Relaxed structures from a DFT study of these cases:
- an O vacancy near the interface of amorphous SiO2 on amorphous InGaZnO4 (model 2)
- an O vacancy with added F near the interface of amorphous SiO2 on amorphous InGaZnO4 (model 2)

They can include metastable forms and reference structures, such as a clean host or a free molecule. Learned potentials proposed many of the starting structures, and made any amorphous part.

A periodic cell (FGa20In20O149Si35Zn20, charge +1), relaxed in r2SCAN:
245
Lattice="11 0 0 0 11 0 0 0 26.7144" pbc="T T T"
O 4.756 3.205 0.025
In 0 9.054 0.045
In 8.445 5.844 0.127
O 3.52 9.074 0.121
O 7.008 1.504 0.211
Zn 9.041 1.192 0.255
Zn 10.761 3.538 0.627
O 7.245 4.011 0.594
O 6.711 6.946 0.732
O 6.806 9.515 0.912
Zn 5.904 0.199 0.961
O 9.758 10.564 0.997
Ga 2.558 10.525 1.089
Zn 2.689 7.578 1.23
O 9.736 7.817 1.272
Zn 2.383 2.553 1.748
O 3.98 6.257 1.695
O 4.245 0.054 1.786
O 9.586 2.434 1.824
O 1.464 9.182 1.816
O 1.06 4.084 2.032
O 9.123 5.357 2.117
O 1.643 0.848 2.155
In 8.505 9.261 2.26
Zn 10.738 6.603 2.354
Zn 10.592 0.736 2.455
In 7.938 3.475 2.609
In 5.756 6.672 2.584
O 3.526 3.318 3.038
O 1.516 6.848 2.96
In 2.862 5.255 3.182
O 6.652 2.044 3.402
O 7.501 7.675 3.448
Ga 4.614 10.283 3.455
Ga 1.671 8.605 3.632
O 8.984 10.842 3.554
O 6.8 5.107 3.667
O 3.581 8.773 3.704
In 0.095 3.603 3.805
Ga 8.535 6.028 3.849
O 6.414 10.226 3.77
Zn 4.869 2.418 4.039
Zn 1.976 0.814 4.216
O 0.232 1.639 4.285
Ga 7.418 0.703 4.443
O 9.198 4.107 4.426
O 4.491 6.277 4.41
O 10.1 6.806 4.431
O 3.908 0.641 4.483
O 0.974 10.018 4.631
O 1.581 4.649 5.1
Zn 6.938 8.72 5.109
Zn 10.13 0.111 5.161
Ga 5.777 5.191 5.348
Ga 3.779 7.746 5.427
O 4.625 3.671 5.635
O 1.853 7.787 5.564
O 8.683 1.384 5.676
O 5.065 9.055 5.974
Ga 2.823 3.611 6.102
In 0.273 6.356 6.114
O 6.734 6.819 6.142
O 8.363 9.595 6.109
O 6.211 0.999 6.264
O 2.485 1.787 6.317
In 9.082 3.309 6.441
O 7.07 4.288 6.43
In 4.329 0.126 6.52
Ga 1.162 9.461 6.465
O 0.025 10.932 6.944
O 4.088 6.672 6.986
O 9.592 5.367 7.103
Zn 7.904 0.454 7.304
Zn 6.181 2.734 7.27
O 10.986 2.989 7.319
Ga 7.804 5.863 7.314
O 2.736 9.918 7.294
Ga 0.967 1.431 7.363
Zn 5.617 7.814 7.485
O 10.943 8.318 7.492
Ga 9.152 8.894 7.564
O 2.783 4.123 7.899
O 8.065 2.355 8.142
O 1.198 6.165 8.161
Ga 3.091 6.011 8.327
Zn 0.746 4.281 8.484
O 8.354 7.478 8.474
O 4.492 0.612 8.641
O 8.47 10.189 8.773
Zn 3.405 2.5 8.913
O 5.405 3.045 9.03
O 7.207 5.341 9.034
O 1.724 1.433 9.056
O 5.485 8.709 9.111
In 3.606 9.737 9.191
Ga 0.745 7.779 9.262
O 2.682 7.781 9.58
Ga 8.616 2.742 9.832
O 4.261 5.756 9.754
Ga 8.789 6.115 9.822
Ga 5.719 4.645 9.871
Zn 9.979 10.585 9.988
O 9.969 1.524 10.082
O 0.574 9.494 10.098
In 7.242 8.925 10.165
Ga 0.697 2.012 10.449
O 1.127 3.858 10.436
O 9.344 4.388 10.362
O 10.542 6.872 10.404
In 5.25 1.292 10.536
O 3.694 2.669 10.967
O 7.369 2.082 11.106
Ga 3.759 7.053 11.087
O 3.564 10.656 11.102
O 8.041 7.121 11.221
O 6.205 10.501 11.309
Zn 10.898 5.041 11.415
O 8.89 9.707 11.491
Ga 2.718 4.002 11.664
O 6.008 4.7 11.698
In 1.635 10.114 11.818
O 5.366 7.687 11.911
O 0.758 1.007 11.96
O 2.834 5.775 12.046
In 7.8 0.376 12.309
In 9.743 7.886 12.352
O 2.819 8.392 12.352
In 4.649 9.56 12.598
Zn 6.768 3.272 12.702
In 6.811 6.302 12.711
O 10.968 6.106 13.028
O 1.684 3.582 13.092
Zn 1.763 7.014 13.189
O 6.064 1.652 13.368
O 0.266 8.988 13.363
O 7.906 4.502 13.766
In 0.977 1.77 13.88
O 8.208 7.409 13.91
O 10.197 3.099 14.034
O 1.957 10.841 13.983
O 8.343 0.107 14.181
O 5.036 10.477 14.331
F 5.383 6.248 14.47
In 0.721 4.726 14.579
Si 0.84 9.872 14.627
Si 5.289 1.02 14.664
Si 8.944 3.784 14.788
O 3.885 1.854 14.911
O 1.793 6.446 15.184
O 10.749 10.957 15.195
O 3.805 8.057 15.436
Si 9.155 10.64 15.446
Si 8.034 7.848 15.468
O 1.56 3.004 15.581
Si 5.176 7.292 15.723
O 6.459 8.24 15.665
O 9.059 9.05 15.742
O 8.12 2.835 15.773
O 9.831 4.849 15.816
O 1.348 8.951 15.835
Si 3.102 2.726 16.026
O 6.129 1.19 16.062
Si 2.33 7.696 16.073
O 3.929 4.113 16.233
O 8.286 6.707 16.582
O 8.63 0.421 16.742
Si 7.55 1.621 16.689
O 5.083 6.355 17
Si 9.296 5.617 17.208
O 2.944 1.92 17.406
Si 4.674 4.852 17.46
O 2.531 7.505 17.647
O 6.031 4.146 17.883
O 8.573 4.55 18.143
O 10.454 6.304 18.094
O 7.489 2.115 18.223
O 0.638 0.816 18.349
Si 1.944 1.785 18.657
Si 7.338 3.652 18.677
O 3.682 4.864 18.71
O 1.377 3.206 19.191
Si 2.541 7.932 19.217
O 9.858 9.781 19.262
O 2.961 9.466 19.457
Si 10.81 0.087 19.556
Si 10.8 6.58 19.689
O 2.901 1.101 19.769
O 1.074 7.558 19.756
O 3.596 7.067 20.06
Si 3.768 5.476 20.212
O 9.871 1.162 20.341
O 7.261 3.79 20.264
O 0.074 5.144 20.402
O 9.639 7.439 20.436
Si 2.562 10.684 20.464
Si 1.213 3.99 20.606
Si 9.265 9.012 20.612
O 0.964 10.612 20.603
O 5.199 5.274 20.862
O 2.583 4.752 21.026
O 7.676 9.084 20.97
Si 6.417 4.437 21.484
O 0.94 2.864 21.738
Si 9.371 0.617 21.797
O 9.818 10.007 21.827
O 7.751 0.569 21.904
O 3.224 10.677 21.909
Si 7.216 10.045 22.229
O 5.785 3.222 22.327
O 7.307 5.449 22.333
O 5.626 9.91 22.313
O 10.033 1.532 22.945
Si 4.376 10.638 23.021
Si 0.459 2.281 23.167
O 9.626 5.024 23.416
O 8.783 7.428 23.365
O 4.888 1.076 23.549
Si 8.257 5.897 23.559
Si 5.282 2.625 23.714
O 7.834 9.764 23.709
O 1.383 1.241 24.028
O 0.484 3.504 24.205
O 3.925 3.367 24.253
O 0.954 6.022 24.298
O 3.787 9.841 24.283
Si 8.864 8.695 24.376
Si 10.788 4.912 24.508
O 6.451 2.877 24.82
O 3.259 7.298 24.848
O 10.311 9.188 24.82
O 7.585 5.665 24.979
Si 2.058 6.373 25.427
O 5.593 8.403 25.439
Si 3.994 8.659 25.352
Si 1.201 1.282 25.657
Si 3.451 3.533 25.783
O 8.165 8.23 25.794
O 2.717 4.954 25.987
O 10.254 4.92 26.061
O 10.787 1.861 26.197
O 2.381 2.354 26.293
O 1.52 10.818 26.263
Si 6.374 2.963 26.441
Si 6.74 8.294 26.543
O 1.305 7.175 26.613

A periodic cell (FGa20In20O149Si35Zn20, charge +1), relaxed in r2SCAN:
245
Lattice="11 0 0 0 11 0 0 0 26.7144" pbc="T T T"
O 4.754 3.204 0.019
In 10.997 9.051 0.04
In 8.444 5.843 0.123
O 3.517 9.071 0.117
Zn 9.039 1.189 0.25
O 7.005 1.503 0.205
Zn 10.758 3.536 0.621
O 7.243 4.009 0.59
O 6.709 6.944 0.728
O 6.802 9.514 0.907
Zn 5.901 0.198 0.955
O 9.755 10.561 0.992
Ga 2.555 10.522 1.084
Zn 2.686 7.574 1.225
O 9.733 7.813 1.265
Zn 2.381 2.55 1.742
O 3.978 6.253 1.69
O 4.242 0.051 1.781
O 9.584 2.431 1.819
O 1.46 9.179 1.811
O 1.058 4.081 2.026
O 1.64 0.845 2.15
O 9.121 5.354 2.113
Zn 10.736 6.6 2.349
In 8.502 9.258 2.255
Zn 10.589 0.732 2.45
In 7.936 3.471 2.604
In 5.754 6.669 2.579
O 3.523 3.314 3.033
O 1.513 6.844 2.955
In 2.859 5.252 3.176
O 6.65 2.04 3.397
O 7.499 7.672 3.443
Ga 4.612 10.28 3.449
O 8.982 10.838 3.549
Ga 1.668 8.602 3.627
O 6.798 5.103 3.661
O 3.579 8.77 3.698
In 0.092 3.6 3.798
Ga 8.532 6.024 3.845
O 6.411 10.222 3.765
Zn 4.867 2.415 4.033
Zn 1.974 0.811 4.211
O 0.23 1.636 4.281
Ga 7.416 0.699 4.438
O 9.196 4.104 4.421
O 4.488 6.273 4.405
O 10.098 6.803 4.427
O 3.906 0.638 4.478
O 0.972 10.015 4.626
O 1.578 4.646 5.094
Zn 6.936 8.717 5.104
Zn 10.128 0.108 5.156
Ga 5.775 5.188 5.343
Ga 3.777 7.742 5.421
O 4.623 3.667 5.63
O 1.851 7.784 5.559
O 8.681 1.38 5.67
O 5.062 9.052 5.969
Ga 2.821 3.607 6.096
In 0.271 6.352 6.108
O 6.732 6.815 6.137
O 8.36 9.592 6.105
O 6.209 0.995 6.259
O 2.483 1.784 6.313
In 9.081 3.305 6.436
O 7.068 4.285 6.425
In 4.326 0.122 6.514
Ga 1.16 9.457 6.46
O 0.023 10.929 6.939
O 4.086 6.668 6.981
O 9.591 5.363 7.099
Zn 7.902 0.449 7.298
Zn 6.179 2.73 7.264
O 10.983 2.984 7.316
Ga 7.803 5.859 7.308
O 2.733 9.915 7.289
Ga 0.965 1.427 7.359
Zn 5.615 7.81 7.479
O 10.941 8.314 7.487
Ga 9.15 8.89 7.56
O 2.78 4.119 7.894
O 8.063 2.35 8.136
O 1.196 6.162 8.156
Ga 3.089 6.007 8.322
Zn 0.744 4.277 8.479
O 8.352 7.473 8.469
O 4.49 0.608 8.636
O 8.469 10.185 8.769
Zn 3.402 2.496 8.907
O 5.403 3.042 9.024
O 7.207 5.336 9.029
O 1.722 1.429 9.053
O 5.484 8.705 9.106
In 3.605 9.733 9.185
Ga 0.745 7.775 9.257
O 2.68 7.778 9.575
O 4.26 5.754 9.748
Ga 8.614 2.739 9.825
Ga 8.789 6.111 9.816
Ga 5.718 4.641 9.865
Zn 9.976 10.582 9.984
O 9.966 1.521 10.08
O 0.571 9.49 10.094
In 7.24 8.92 10.161
Ga 0.695 2.008 10.445
O 1.126 3.854 10.432
O 9.344 4.384 10.356
O 10.541 6.867 10.399
In 5.249 1.29 10.529
O 3.693 2.665 10.961
O 7.366 2.081 11.098
Ga 3.758 7.05 11.082
O 3.563 10.651 11.096
O 8.042 7.117 11.214
O 6.204 10.498 11.303
Zn 10.898 5.038 11.41
O 8.888 9.703 11.489
Ga 2.717 3.997 11.659
O 6.006 4.697 11.693
In 1.635 10.11 11.812
O 5.366 7.685 11.904
O 0.758 1.003 11.956
O 2.835 5.771 12.041
In 7.799 0.374 12.302
In 9.745 7.883 12.346
O 2.819 8.388 12.347
In 4.648 9.558 12.593
Zn 6.768 3.27 12.696
In 6.812 6.299 12.704
O 10.97 6.103 13.023
O 1.685 3.577 13.088
Zn 1.766 7.009 13.185
O 6.062 1.651 13.362
O 0.266 8.987 13.359
O 7.908 4.501 13.757
In 0.978 1.765 13.876
O 8.208 7.409 13.901
O 10.198 3.099 14.034
O 1.964 10.836 13.975
O 8.367 0.148 14.171
O 5.046 10.472 14.326
F 5.385 6.244 14.464
In 0.722 4.721 14.575
Si 0.846 9.869 14.621
Si 5.292 1.017 14.66
Si 8.943 3.787 14.784
O 3.887 1.847 14.91
O 1.794 6.441 15.182
O 10.762 10.96 15.192
O 3.807 8.051 15.432
Si 9.165 10.654 15.435
Si 8.036 7.854 15.457
O 1.561 2.999 15.576
Si 5.179 7.287 15.717
O 6.46 8.239 15.657
O 9.055 9.063 15.719
O 8.115 2.843 15.771
O 9.829 4.852 15.812
O 1.351 8.947 15.83
Si 3.104 2.721 16.023
O 6.135 1.185 16.057
Si 2.333 7.691 16.07
O 3.93 4.109 16.227
O 8.296 6.72 16.576
O 8.64 0.429 16.736
Si 7.554 1.624 16.684
O 5.09 6.349 16.994
Si 9.295 5.622 17.202
O 2.945 1.918 17.404
Si 4.672 4.849 17.456
O 2.535 7.504 17.644
O 6.021 4.137 17.891
O 8.563 4.56 18.136
O 10.457 6.301 18.091
O 7.494 2.117 18.218
O 0.638 0.814 18.345
Si 1.943 1.783 18.654
Si 7.337 3.652 18.675
O 3.672 4.87 18.7
O 1.376 3.204 19.187
Si 2.542 7.931 19.215
O 9.857 9.779 19.257
O 2.963 9.465 19.455
Si 10.81 0.084 19.551
Si 10.801 6.579 19.686
O 2.9 1.1 19.767
O 1.075 7.557 19.752
O 3.595 7.065 20.06
Si 3.766 5.474 20.205
O 9.87 1.16 20.336
O 7.269 3.788 20.264
O 0.075 5.144 20.4
O 9.639 7.437 20.432
Si 2.562 10.682 20.461
Si 1.213 3.988 20.603
Si 9.264 9.01 20.608
O 0.963 10.608 20.599
O 5.201 5.267 20.847
O 2.585 4.748 21.022
O 7.675 9.081 20.965
Si 6.417 4.434 21.478
O 0.939 2.861 21.734
Si 9.369 0.615 21.792
O 9.817 10.005 21.822
O 7.749 0.567 21.897
O 3.221 10.677 21.907
Si 7.215 10.044 22.223
O 5.782 3.221 22.321
O 7.3 5.449 22.331
O 5.624 9.908 22.308
O 10.03 1.53 22.939
Si 4.376 10.637 23.017
Si 0.456 2.278 23.162
O 9.621 5.022 23.412
O 8.78 7.427 23.361
O 4.888 1.074 23.545
Si 8.253 5.897 23.556
Si 5.281 2.623 23.709
O 7.832 9.763 23.703
O 1.38 1.239 24.024
O 3.923 3.364 24.247
O 0.48 3.502 24.2
O 0.95 6.02 24.293
O 3.786 9.839 24.279
Si 8.861 8.694 24.371
Si 10.784 4.91 24.503
O 6.449 2.878 24.814
O 3.255 7.296 24.842
O 10.309 9.186 24.815
O 7.583 5.666 24.976
Si 3.991 8.656 25.347
Si 2.054 6.37 25.421
O 5.589 8.399 25.434
Si 1.198 1.279 25.652
Si 3.449 3.531 25.778
O 8.162 8.232 25.789
O 2.714 4.952 25.981
O 10.252 4.918 26.057
O 10.784 1.858 26.192
O 2.378 2.351 26.288
O 1.518 10.816 26.258
Si 6.372 2.962 26.435
Si 6.737 8.293 26.538
O 1.302 7.172 26.607

A periodic cell (FGa20In20O149Si35Zn20, net moment 1 μB), relaxed in r2SCAN:
245
Lattice="11 0 0 0 11 0 0 0 26.7144" pbc="T T T"
O 4.772 3.203 0
In 0.014 9.054 0.032
In 8.465 5.859 0.125
O 3.527 9.076 0.101
Zn 9.053 1.186 0.239
O 7.02 1.506 0.182
Zn 10.765 3.537 0.623
O 7.256 4.018 0.574
O 6.719 6.958 0.71
O 6.827 9.532 0.892
Zn 5.931 0.221 0.991
O 9.774 10.559 0.977
Ga 2.568 10.53 1.078
Zn 2.698 7.581 1.223
O 9.741 7.805 1.24
O 3.994 6.261 1.673
O 4.255 0.051 1.773
O 9.579 2.426 1.787
Zn 2.386 2.555 1.754
O 1.47 9.185 1.795
O 1.063 4.077 2.022
O 1.652 0.849 2.136
O 9.133 5.353 2.1
In 8.52 9.26 2.251
Zn 10.596 0.745 2.448
Zn 10.743 6.605 2.351
In 7.948 3.473 2.596
In 5.767 6.679 2.57
O 1.531 6.853 2.93
O 3.57 3.336 2.987
In 2.881 5.262 3.173
O 6.658 2.031 3.363
O 7.517 7.675 3.427
Ga 4.623 10.281 3.446
O 8.992 10.85 3.532
O 6.806 5.107 3.647
Ga 1.68 8.607 3.621
O 3.59 8.772 3.677
O 6.426 10.225 3.742
In 0.117 3.621 3.82
Ga 8.543 6.022 3.84
Zn 4.879 2.421 4.021
Zn 1.98 0.82 4.22
O 0.233 1.644 4.254
Ga 7.42 0.706 4.436
O 9.199 4.109 4.404
O 4.501 6.284 4.394
O 10.115 6.805 4.402
O 3.919 0.646 4.465
O 0.98 10.025 4.61
Zn 10.131 0.11 5.149
O 1.611 4.661 5.074
Zn 6.953 8.722 5.095
Ga 5.785 5.198 5.336
Ga 3.79 7.751 5.416
O 1.867 7.796 5.536
O 4.637 3.673 5.61
O 8.695 1.396 5.656
O 5.078 9.062 5.948
Ga 2.837 3.617 6.093
In 0.28 6.371 6.105
O 6.743 6.829 6.12
O 8.388 9.601 6.075
O 6.229 1.004 6.231
O 2.482 1.793 6.277
In 9.09 3.321 6.431
O 7.076 4.298 6.417
In 4.343 0.132 6.506
Ga 1.172 9.471 6.45
O 0.037 10.944 6.925
O 4.102 6.678 6.975
O 9.596 5.377 7.077
Zn 7.918 0.472 7.293
Ga 0.978 1.444 7.348
Zn 6.19 2.74 7.256
O 0.007 3.008 7.285
Ga 7.811 5.877 7.302
O 2.75 9.919 7.272
Zn 5.627 7.827 7.474
O 10.955 8.324 7.465
Ga 9.164 8.906 7.543
O 2.799 4.131 7.885
O 8.073 2.368 8.128
O 1.209 6.175 8.145
Ga 3.103 6.024 8.322
Zn 0.759 4.292 8.469
O 8.366 7.49 8.454
O 4.507 0.621 8.617
O 8.486 10.205 8.747
Zn 3.428 2.515 8.907
O 1.749 1.448 9.033
O 5.423 3.056 9.017
O 7.211 5.362 9.023
O 5.492 8.723 9.1
Ga 0.759 7.79 9.249
In 3.609 9.75 9.181
O 2.695 7.78 9.569
Ga 8.635 2.751 9.821
O 4.264 5.754 9.755
Ga 8.793 6.134 9.813
Ga 5.732 4.653 9.864
O 10.003 1.542 10.026
Zn 10 10.601 9.964
In 7.258 8.949 10.149
O 0.604 9.514 10.067
O 9.353 4.404 10.344
Ga 0.722 2.024 10.428
O 1.143 3.873 10.423
O 10.551 6.888 10.39
In 5.269 1.295 10.521
O 3.709 2.684 10.958
O 7.406 2.089 11.11
Ga 3.767 7.066 11.082
O 3.58 10.677 11.093
O 8.047 7.137 11.216
O 6.232 10.509 11.316
Zn 10.91 5.064 11.386
O 8.928 9.728 11.474
Ga 2.736 4.024 11.645
O 6.022 4.705 11.694
In 1.648 10.127 11.805
O 0.763 1.017 11.941
O 5.367 7.687 11.922
O 2.835 5.796 12.046
In 7.837 0.382 12.322
In 9.748 7.904 12.343
O 2.829 8.417 12.348
In 4.674 9.577 12.583
Zn 6.79 3.275 12.682
In 6.818 6.312 12.705
O 10.972 6.111 13.017
O 1.711 3.595 13.082
Zn 1.755 7.047 13.172
O 6.115 1.657 13.394
O 0.288 8.982 13.374
O 7.91 4.493 13.787
In 0.991 1.793 13.854
O 8.218 7.403 13.925
O 10.206 3.089 14.017
O 1.937 10.877 14.001
O 8.256 10.918 14.205
O 5.002 10.496 14.335
In 0.733 4.745 14.549
F 5.386 6.251 14.492
Si 0.831 9.888 14.631
Si 5.297 1.03 14.662
Si 8.957 3.767 14.785
O 3.903 1.89 14.892
O 1.792 6.471 15.178
O 10.703 10.934 15.193
O 3.814 8.077 15.448
Si 8.04 7.816 15.486
Si 9.127 10.57 15.469
O 1.568 3.032 15.574
Si 5.18 7.303 15.731
O 6.472 8.24 15.688
O 8.159 2.795 15.775
O 9.85 4.829 15.816
O 1.361 8.983 15.847
O 9.082 8.987 15.828
Si 3.111 2.749 16.007
O 6.118 1.196 16.076
Si 2.332 7.716 16.065
O 3.938 4.133 16.234
O 8.258 6.647 16.586
Si 7.551 1.6 16.689
O 8.605 0.381 16.753
O 5.073 6.379 17.02
Si 9.308 5.591 17.201
O 2.957 1.931 17.384
Si 4.7 4.862 17.453
O 2.523 7.503 17.641
O 6.08 4.172 17.834
O 10.457 6.309 18.081
O 7.487 2.105 18.223
O 8.624 4.514 18.158
O 0.651 0.824 18.332
Si 1.958 1.793 18.633
Si 7.355 3.647 18.66
O 3.736 4.835 18.727
O 1.393 3.213 19.174
Si 2.543 7.931 19.205
O 9.876 9.785 19.246
O 2.968 9.466 19.45
Si 10.824 0.094 19.537
O 2.916 1.105 19.744
Si 10.804 6.582 19.673
O 1.079 7.56 19.756
O 3.601 7.064 20.042
O 7.243 3.8 20.244
Si 3.782 5.478 20.214
O 9.88 1.167 20.321
O 0.08 5.145 20.387
O 9.645 7.443 20.421
Si 2.575 10.692 20.447
Si 1.221 3.993 20.591
Si 9.277 9.018 20.594
O 0.976 10.626 20.589
O 5.2 5.3 20.901
O 7.687 9.093 20.948
O 2.587 4.758 21.018
Si 6.422 4.44 21.481
O 0.948 2.861 21.716
Si 9.381 0.623 21.778
O 9.83 10.013 21.807
O 7.761 0.576 21.881
O 3.241 10.693 21.889
Si 7.229 10.052 22.21
O 5.794 3.214 22.31
O 7.331 5.436 22.327
O 5.638 9.915 22.294
O 10.041 1.539 22.924
Si 4.389 10.641 23.006
Si 0.471 2.282 23.15
O 8.787 7.437 23.342
O 9.652 5.038 23.399
O 4.905 1.074 23.541
Si 8.279 5.902 23.55
Si 5.295 2.625 23.703
O 7.852 9.774 23.685
O 1.392 1.239 24.007
O 3.937 3.366 24.234
O 0.501 3.509 24.181
O 0.979 6.023 24.279
O 3.791 9.834 24.256
Si 8.877 8.701 24.358
Si 10.809 4.917 24.496
O 6.468 2.887 24.799
O 3.284 7.295 24.828
O 10.328 9.184 24.798
O 7.614 5.672 24.97
Si 4.008 8.661 25.338
Si 2.08 6.374 25.412
O 5.608 8.421 25.418
Si 1.213 1.283 25.64
Si 3.463 3.53 25.768
O 8.174 8.245 25.77
O 10.274 4.922 26.045
O 2.735 4.954 25.968
O 10.797 1.863 26.168
O 1.536 10.819 26.241
O 2.392 2.354 26.267
Si 6.391 2.967 26.424
Si 6.753 8.31 26.528
O 1.324 7.181 26.588

A periodic cell (FGa20In20O149Si35Zn20, charge +1), relaxed in HSE06:
245
Lattice="11 0 0 0 11 0 0 0 26.7144" pbc="T T T"
In 8.383 5.704 0.04
In 0.032 9.062 0.051
O 3.561 9.089 0.086
Zn 9.047 1.173 0.21
O 6.992 1.428 0.185
Zn 10.76 3.525 0.616
O 7.244 3.926 0.561
O 6.736 6.877 0.701
Zn 5.91 0.089 0.913
O 6.866 9.443 0.904
O 9.787 10.576 0.98
Ga 2.586 10.541 1.07
Zn 2.735 7.598 1.209
O 9.831 7.887 1.337
Zn 2.384 2.595 1.733
O 4.027 6.292 1.713
O 4.27 0.025 1.785
O 9.557 2.418 1.763
O 1.521 9.192 1.799
O 1.033 4.092 2.033
O 9.103 5.362 2.049
O 1.674 0.873 2.124
Zn 10.781 6.563 2.307
In 8.565 9.266 2.259
Zn 10.602 0.772 2.42
In 7.965 3.467 2.604
In 5.804 6.681 2.577
O 1.554 6.852 2.948
O 3.528 3.359 3.027
In 2.915 5.297 3.194
O 6.668 2.078 3.42
O 7.523 7.685 3.434
Ga 4.621 10.299 3.47
O 8.988 10.855 3.541
Ga 1.69 8.608 3.616
O 6.83 5.121 3.656
O 3.589 8.794 3.727
In 0.149 3.631 3.841
Ga 8.563 6.033 3.793
O 6.415 10.244 3.783
Zn 4.869 2.444 4.032
Zn 1.98 0.799 4.173
O 0.25 1.656 4.247
Ga 7.431 0.716 4.422
O 9.226 4.092 4.382
O 4.52 6.305 4.414
O 10.135 6.761 4.393
O 3.911 0.661 4.486
O 0.987 10.018 4.608
Zn 10.141 0.144 5.141
O 1.605 4.672 5.103
Zn 6.946 8.732 5.106
Ga 5.808 5.213 5.336
Ga 3.787 7.769 5.431
O 4.638 3.714 5.62
O 1.851 7.802 5.563
O 8.678 1.398 5.666
O 5.071 9.077 5.983
Ga 2.848 3.644 6.106
In 0.273 6.383 6.105
O 6.729 6.826 6.15
O 8.366 9.604 6.114
O 6.2 1.019 6.287
O 2.509 1.828 6.326
In 9.08 3.324 6.417
O 7.09 4.301 6.422
In 4.332 0.146 6.523
Ga 1.175 9.48 6.451
O 0.053 10.961 6.906
O 4.065 6.716 6.997
O 9.594 5.382 7.053
Zn 7.9 0.465 7.291
Ga 0.977 1.463 7.335
Zn 6.201 2.756 7.284
O 10.987 3.013 7.279
Ga 7.817 5.877 7.306
O 2.744 9.942 7.291
Zn 5.611 7.829 7.49
O 10.945 8.35 7.489
Ga 9.15 8.904 7.566
O 2.784 4.161 7.898
O 8.076 2.375 8.139
O 1.18 6.189 8.162
Ga 3.072 6.05 8.331
Zn 0.751 4.293 8.463
O 8.361 7.481 8.459
O 4.48 0.629 8.653
O 8.46 10.191 8.773
Zn 3.394 2.526 8.909
O 1.704 1.478 9.036
O 5.404 3.071 9.039
O 7.177 5.381 9.02
O 5.481 8.731 9.121
In 3.606 9.752 9.187
Ga 0.714 7.8 9.266
O 2.655 7.811 9.584
Ga 8.593 2.751 9.841
O 4.246 5.793 9.754
Ga 8.742 6.146 9.835
Ga 5.699 4.678 9.868
Zn 9.939 10.608 10.019
O 9.952 1.547 10.088
O 0.527 9.502 10.116
In 7.224 8.979 10.166
Ga 0.679 2.026 10.433
O 1.094 3.871 10.433
O 9.29 4.412 10.363
O 10.498 6.896 10.405
In 5.233 1.318 10.525
O 3.691 2.701 10.963
O 7.351 2.077 11.118
Ga 3.716 7.074 11.091
O 3.52 10.65 11.092
O 7.992 7.162 11.224
O 6.156 10.528 11.317
Zn 10.854 5.061 11.397
O 8.832 9.736 11.507
Ga 2.681 4.011 11.656
O 6.01 4.729 11.694
In 1.598 10.123 11.814
O 0.766 1.028 11.942
O 5.302 7.703 11.949
O 2.789 5.786 12.02
In 7.728 0.382 12.357
In 9.692 7.904 12.359
O 2.77 8.412 12.356
In 4.596 9.582 12.595
Zn 6.752 3.293 12.703
In 6.755 6.338 12.711
O 10.921 6.117 13.02
O 1.667 3.598 13.094
Zn 1.718 7.018 13.169
O 0.208 9.01 13.348
O 6.057 1.667 13.388
O 7.876 4.475 13.808
In 0.951 1.792 13.858
O 8.149 7.398 13.92
O 10.179 3.1 14.012
O 1.872 10.87 13.995
O 8.257 10.989 14.206
O 4.954 10.518 14.316
F 5.354 6.228 14.528
In 0.682 4.731 14.563
Si 0.769 9.88 14.623
Si 5.251 1.046 14.669
Si 8.927 3.751 14.798
O 3.878 1.927 14.909
O 1.753 6.446 15.147
O 10.664 10.924 15.218
O 3.768 8.052 15.444
Si 7.988 7.805 15.488
Si 9.085 10.575 15.477
O 1.514 3.005 15.566
O 6.422 8.214 15.708
O 8.164 2.747 15.773
O 9.815 4.816 15.821
Si 5.128 7.283 15.763
O 1.31 8.945 15.803
O 9.024 8.986 15.782
Si 3.049 2.744 16.032
Si 2.281 7.688 16.043
O 6.089 1.189 16.065
O 3.794 4.159 16.309
O 8.243 6.645 16.579
Si 7.515 1.582 16.696
O 8.544 0.344 16.773
O 4.985 6.381 17.06
Si 9.281 5.586 17.207
O 2.906 1.883 17.375
Si 4.695 4.836 17.46
O 6.128 4.152 17.558
O 2.438 7.462 17.613
O 10.431 6.3 18.079
O 7.445 2.106 18.221
O 8.599 4.512 18.166
O 0.626 0.809 18.36
Si 7.284 3.667 18.573
Si 1.943 1.759 18.651
O 3.958 4.712 18.866
O 1.412 3.193 19.181
Si 2.51 7.892 19.174
O 9.869 9.765 19.262
O 2.924 9.428 19.403
Si 10.812 0.07 19.563
O 2.91 1.058 19.741
Si 10.782 6.55 19.674
O 1.074 7.497 19.768
O 3.609 7.036 19.956
O 6.981 3.905 20.11
O 9.87 1.138 20.35
Si 3.79 5.478 20.283
O 0.03 5.099 20.363
O 9.641 7.423 20.425
Si 2.566 10.639 20.428
Si 1.196 3.981 20.585
Si 9.28 8.995 20.606
O 0.971 10.596 20.599
O 2.528 4.796 21.002
O 7.696 9.067 20.965
O 5.093 5.394 21.183
Si 6.375 4.482 21.487
O 0.942 2.856 21.719
Si 9.389 0.591 21.808
O 9.835 9.983 21.823
O 7.775 0.538 21.935
O 3.254 10.593 21.857
O 7.434 5.413 22.22
Si 7.249 10.01 22.237
O 5.867 3.208 22.321
O 5.662 9.876 22.306
O 10.055 1.516 22.94
Si 4.399 10.605 22.975
Si 0.478 2.271 23.151
O 8.837 7.395 23.346
O 9.689 5.006 23.386
O 4.875 1.065 23.459
Si 8.313 5.862 23.493
Si 5.307 2.593 23.676
O 7.862 9.707 23.713
O 1.402 1.23 24.006
O 3.961 3.349 24.218
O 0.523 3.491 24.191
O 0.996 6.006 24.297
O 3.836 9.826 24.257
Si 8.901 8.644 24.373
Si 10.83 4.899 24.493
O 6.46 2.791 24.802
O 3.299 7.294 24.827
O 10.331 9.157 24.835
O 7.584 5.595 24.877
Si 4.038 8.65 25.329
Si 2.105 6.367 25.413
O 5.633 8.383 25.439
Si 1.22 1.285 25.633
Si 3.478 3.518 25.743
O 8.207 8.135 25.778
O 10.259 4.906 26.031
O 2.779 4.952 25.958
O 10.806 1.855 26.167
O 1.549 10.829 26.247
O 2.39 2.366 26.259
Si 6.367 2.878 26.417
Si 6.787 8.232 26.529
O 1.357 7.166 26.598
O 4.763 3.161 26.708
